Relaxed structures: P-43n Ag3PO4(100) on Fd-3m Si(100)

2 cells of Ag3PO4(100) on 5 of Si(100), with [011] along [01-3]; the film is strained by +1.5% and +1.5% in the plane and −1.9% along its normal. The learned potential PET-MAD placed the film on the substrate, for up to three pairs of terminations. DFT then relaxed up to 6 Å on each side of the interface, with the rest of the substrate held and the rest of the film rigid, and the same atoms of each slab alone.

The interface (48 Ag, 10 H, 64 O, 16 P and 85 Si atoms), relaxed in r2SCAN+rVV10:
223
Lattice="3.8403 7.6806 0 -7.6806 3.8403 0 0 0 60.48" pbc="T T F"
H -1.918 1.659 6.776
H -5.758 5.5 6.776
H -1.918 5.5 6.776
H 1.923 5.5 6.776
H -1.918 9.34 6.776
H -5.766 3.691 7.926
H -1.926 3.691 7.926
H -5.766 7.531 7.926
H -1.926 7.531 7.926
H 1.915 7.531 7.926
Si -1.921 2.223 8.15
Si -5.761 6.063 8.15
Si -1.92 6.063 8.15
Si 1.92 6.063 8.15
Si -1.921 9.904 8.15
Si -0.001 1.895 9.441
Si -3.842 5.736 9.441
Si -0.001 5.736 9.441
Si -3.842 9.576 9.441
Si -0.001 9.576 9.441
Si -3.84 3.818 10.797
Si 0 3.818 10.797
Si -3.84 7.658 10.797
Si 0 7.658 10.797
Si -3.84 11.498 10.797
Si -5.761 3.842 12.153
Si -1.921 3.842 12.153
Si 1.92 3.842 12.153
Si -1.921 7.683 12.153
Si 1.92 7.683 12.153
Si -1.92 1.92 13.508
Si -5.76 5.76 13.508
Si -1.92 5.76 13.508
Si 1.92 5.76 13.508
Si -1.92 9.601 13.508
Si -3.84 1.92 14.866
Si 0 1.92 14.866
Si -3.84 5.76 14.866
Si 0 5.76 14.866
Si -3.84 9.601 14.866
Si 0 0 16.223
Si -3.84 3.84 16.223
Si 0 3.84 16.223
Si -3.84 7.681 16.223
Si 0 7.681 16.223
Si -5.76 3.84 17.581
Si -1.92 3.84 17.581
Si 1.92 3.84 17.581
Si -1.92 7.681 17.581
Si 1.92 7.681 17.581
Si -1.92 1.92 18.939
Si -5.76 5.76 18.939
Si -1.92 5.76 18.939
Si 1.92 5.76 18.939
Si -1.92 9.601 18.939
Si -3.84 1.92 20.297
Si 0 1.92 20.297
Si -3.84 5.76 20.297
Si 0 5.76 20.297
Si -3.84 9.601 20.297
Si 0 0 21.654
Si -3.84 3.84 21.654
Si 0 3.84 21.654
Si -3.84 7.681 21.654
Si 0 7.681 21.654
Si -5.76 3.84 23.012
Si -1.92 3.84 23.012
Si 1.92 3.84 23.012
Si -1.92 7.681 23.012
Si 1.92 7.681 23.012
Si -1.92 1.92 24.37
Si -5.76 5.76 24.37
Si -1.92 5.76 24.37
Si 1.92 5.76 24.37
Si -1.92 9.601 24.37
Si 0 1.959 25.722
Si -3.848 5.7 25.719
Si 0.005 5.84 25.712
Si -3.839 9.546 25.722
Si 0.001 9.596 25.769
Si 0.046 3.947 27.034
Si -3.845 11.505 27
Si -3.842 7.585 27.073
Si -3.898 3.823 27.152
Si 0.031 7.697 27.18
Si -1.88 3.878 28.362
Si -5.882 3.816 28.489
Si 2.021 7.595 28.495
Si -5.745 7.681 28.455
Si -1.944 7.665 28.475
Si -1.274 1.951 29.525
Si -6.493 5.785 29.663
Si -1.978 5.718 29.842
Si 2.57 5.676 29.834
Si -2.504 9.564 29.766
O -3.588 5.877 30.394
O -2.2 2.137 30.93
Ag -0.026 6.774 30.951
O -5.854 5.884 31.255
Ag -1.027 9.726 31.727
P -4.355 5.726 31.755
Ag -3.725 10.023 31.918
O -0.455 0.754 32.033
Ag -1.338 4.608 32.03
Ag 1.597 4.822 31.989
P -1.807 1.384 32.29
O -4.124 4.38 32.396
O 0.928 8.063 32.608
O -4.053 6.904 32.677
Ag -1.649 7.301 33.237
O -1.739 2.526 33.306
Ag -6.709 5.437 33.713
O 0.821 3.938 33.906
O -1.095 9.404 34.112
O -3.264 10.762 34.093
O -1.395 5.169 34.355
Ag 2.27 6.64 34.641
Ag -3.589 4.516 34.854
Ag -4.53 7.296 34.892
P -0.132 4.534 34.993
P -2.201 10.035 34.971
Ag -2.56 1.84 35.184
O 0.618 5.666 35.753
O -2.886 8.926 35.81
O -5.422 3.469 35.872
O -0.514 3.409 35.972
Ag 0.691 1.418 36.433
Ag -1.229 7.178 36.433
O -2.962 5.668 37.024
O -5.253 6.765 37.025
O 2.798 7.589 37.024
O 0.507 8.686 37.025
Ag -4.561 2.865 37.895
Ag -1.72 3.81 37.896
Ag 1.199 4.785 37.895
P -4.107 6.217 37.913
P 1.653 8.137 37.913
Ag -3.64 9.571 37.896
O -1.622 1.594 38.799
O -4.672 5.077 38.797
O 1.088 6.997 38.797
O -3.542 7.355 38.799
Ag 0.693 1.419 39.367
Ag -1.227 7.179 39.367
O -1.403 4.864 39.945
O -3.323 10.624 39.945
O 0.875 3.732 39.95
O -1.046 9.493 39.95
P -0.266 4.3 40.833
P -2.186 10.06 40.833
Ag -2.676 1.926 40.855
Ag -3.62 4.771 40.85
Ag 2.14 6.691 40.85
Ag -4.596 7.686 40.855
O -0.818 3.156 41.721
O -5.478 3.525 41.721
O 0.283 5.445 41.721
O -2.738 8.916 41.721
Ag 0.691 1.418 42.302
Ag -1.229 7.178 42.302
O -2.962 5.668 42.893
O -5.253 6.765 42.895
O 2.798 7.589 42.893
O 0.507 8.686 42.895
Ag -4.561 2.865 43.765
Ag -1.72 3.81 43.766
Ag 1.199 4.785 43.765
P -4.107 6.217 43.782
P 1.653 8.137 43.782
Ag -3.64 9.571 43.766
O -1.622 1.594 44.669
O -4.672 5.077 44.667
O 1.088 6.997 44.667
O -3.542 7.355 44.669
Ag 0.693 1.419 45.237
Ag -1.227 7.179 45.237
O 0.875 3.732 45.82
O -1.403 4.864 45.815
O -1.046 9.493 45.82
O -3.323 10.624 45.815
Ag -2.676 1.926 46.724
P -0.266 4.3 46.703
Ag -3.62 4.771 46.72
Ag 2.14 6.691 46.72
Ag -4.596 7.686 46.724
P -2.186 10.06 46.703
O -0.818 3.156 47.591
O -5.478 3.525 47.591
O 0.283 5.445 47.591
O -2.738 8.916 47.591
Ag 0.691 1.418 48.172
Ag -1.229 7.178 48.172
O -2.936 5.634 48.736
O -5.181 6.84 48.813
O 2.749 7.589 48.75
O 0.479 8.748 48.81
Ag 1.619 4.937 49.637
Ag -3.165 9.653 49.646
Ag -4.18 2.931 49.735
Ag -1.282 3.975 49.712
P -4.053 6.173 49.659
P 1.637 8.139 49.664
O -4.707 4.987 50.429
O 1.036 6.981 50.515
O -1.629 1.557 50.586
O -3.461 7.188 50.656
Ag 0.697 1.527 50.91
Ag -1.208 7.253 51.19
O -3.229 10.719 51.544
O 0.88 3.756 51.714
O -1.458 4.807 51.846
O -1.018 9.521 52.098
Ag -3.675 4.69 52.546
Ag -4.704 8.092 52.484
Ag -2.664 2.123 52.635
P -0.214 4.329 52.692
Ag 2.081 6.844 52.665
P -2.295 10.192 52.702
O -5.641 3.783 53.494
O 0.385 5.464 53.491
O -3.123 9.235 53.548
O -0.751 3.113 53.552
Ag 0.582 1.472 53.676

The strained slab of P-43n Ag3PO4(100) alone (48 Ag, 64 O and 16 P atoms), relaxed in r2SCAN+rVV10:
128
Lattice="3.8403 7.6806 0 -7.6806 3.8403 0 0 0 35.84" pbc="T T F"
Ag -1.249 6.867 6.584
O -2.885 5.529 6.73
O -5.202 6.695 6.706
O 0.174 8.437 6.822
O 1.992 6.685 7.005
Ag 1.029 4.555 7.357
O -1.336 1.467 7.529
P -4.122 6.058 7.546
Ag -4.455 2.729 7.622
Ag -1.825 3.626 7.587
P 1.468 8.003 7.612
Ag -4.132 9.263 8.1
O -4.666 4.831 8.357
O -3.556 7.118 8.577
Ag 0.619 1.431 9.01
O 1.071 7.764 9.096
Ag -1.237 7.199 9.307
O 0.741 3.688 9.542
O -1.477 4.904 9.625
O -3.315 10.748 9.679
O -1.097 9.495 9.764
Ag -2.656 1.992 10.436
P -0.345 4.28 10.483
Ag -4.664 7.476 10.534
Ag -3.675 4.723 10.554
Ag 2.214 6.434 10.646
P -2.237 10.11 10.602
O -0.931 3.142 11.368
O 0.275 5.37 11.395
O -2.881 8.976 11.439
O -5.508 3.552 11.509
Ag 0.691 1.46 12.042
Ag -1.229 7.221 12.042
O -2.962 5.711 12.633
O -5.254 6.808 12.634
O 2.798 7.632 12.633
O 0.507 8.729 12.634
Ag -4.562 2.908 13.505
Ag -1.72 3.853 13.506
Ag 1.199 4.828 13.505
P -4.108 6.26 13.522
P 1.653 8.18 13.522
Ag -3.64 9.614 13.506
O -1.622 1.637 14.409
O -4.673 5.12 14.407
O 1.088 7.04 14.407
O -3.542 7.397 14.409
Ag 0.693 1.462 14.977
Ag -1.227 7.222 14.977
O 0.874 3.775 15.56
O -1.404 4.907 15.555
O -1.046 9.536 15.56
O -3.324 10.667 15.555
P -0.266 4.343 16.443
P -2.186 10.103 16.443
Ag -2.676 1.969 16.465
Ag -3.62 4.814 16.46
Ag 2.14 6.734 16.46
Ag -4.596 7.729 16.465
O -0.818 3.199 17.331
O -5.478 3.568 17.331
O 0.282 5.488 17.331
O -2.738 8.959 17.331
Ag 0.691 1.46 17.912
Ag -1.229 7.221 17.912
O -2.962 5.711 18.503
O -5.254 6.808 18.504
O 2.798 7.632 18.503
O 0.507 8.729 18.504
Ag -4.562 2.908 19.374
Ag -1.72 3.853 19.375
Ag 1.199 4.828 19.374
P -4.108 6.26 19.392
P 1.653 8.18 19.392
Ag -3.64 9.614 19.375
O -1.622 1.637 20.278
O -4.673 5.12 20.277
O 1.088 7.04 20.277
O -3.542 7.397 20.278
Ag 0.693 1.462 20.847
Ag -1.227 7.222 20.847
O 0.874 3.775 21.43
O -1.404 4.907 21.424
O -1.046 9.536 21.43
O -3.324 10.667 21.424
Ag -2.676 1.969 22.334
P -0.266 4.343 22.312
Ag -3.62 4.814 22.33
Ag 2.14 6.734 22.33
Ag -4.596 7.729 22.334
P -2.186 10.103 22.312
O -0.818 3.199 23.201
O -5.478 3.568 23.2
O 0.282 5.488 23.2
O -2.738 8.959 23.201
Ag 0.691 1.46 23.782
Ag -1.229 7.221 23.782
O -2.937 5.677 24.345
O -5.181 6.883 24.423
O 2.749 7.632 24.36
O 0.479 8.79 24.42
Ag 1.619 4.98 25.247
Ag -4.18 2.974 25.345
Ag -1.282 4.018 25.321
P -4.053 6.216 25.268
P 1.636 8.182 25.274
Ag -3.165 9.695 25.256
O -4.708 5.029 26.038
O 1.036 7.023 26.125
O -1.629 1.6 26.196
O -3.462 7.231 26.266
Ag 0.696 1.57 26.519
Ag -1.209 7.296 26.8
O -3.23 10.762 27.153
O 0.879 3.799 27.323
O -1.458 4.85 27.456
O -1.018 9.564 27.708
Ag -4.704 8.134 28.093
Ag -2.664 2.166 28.245
Ag -3.675 4.733 28.155
P -0.215 4.372 28.302
Ag 2.081 6.887 28.275
P -2.295 10.235 28.311
O -5.641 3.826 29.103
O 0.385 5.507 29.101
O -0.752 3.156 29.162
O -3.124 9.277 29.158
Ag 0.582 1.514 29.285
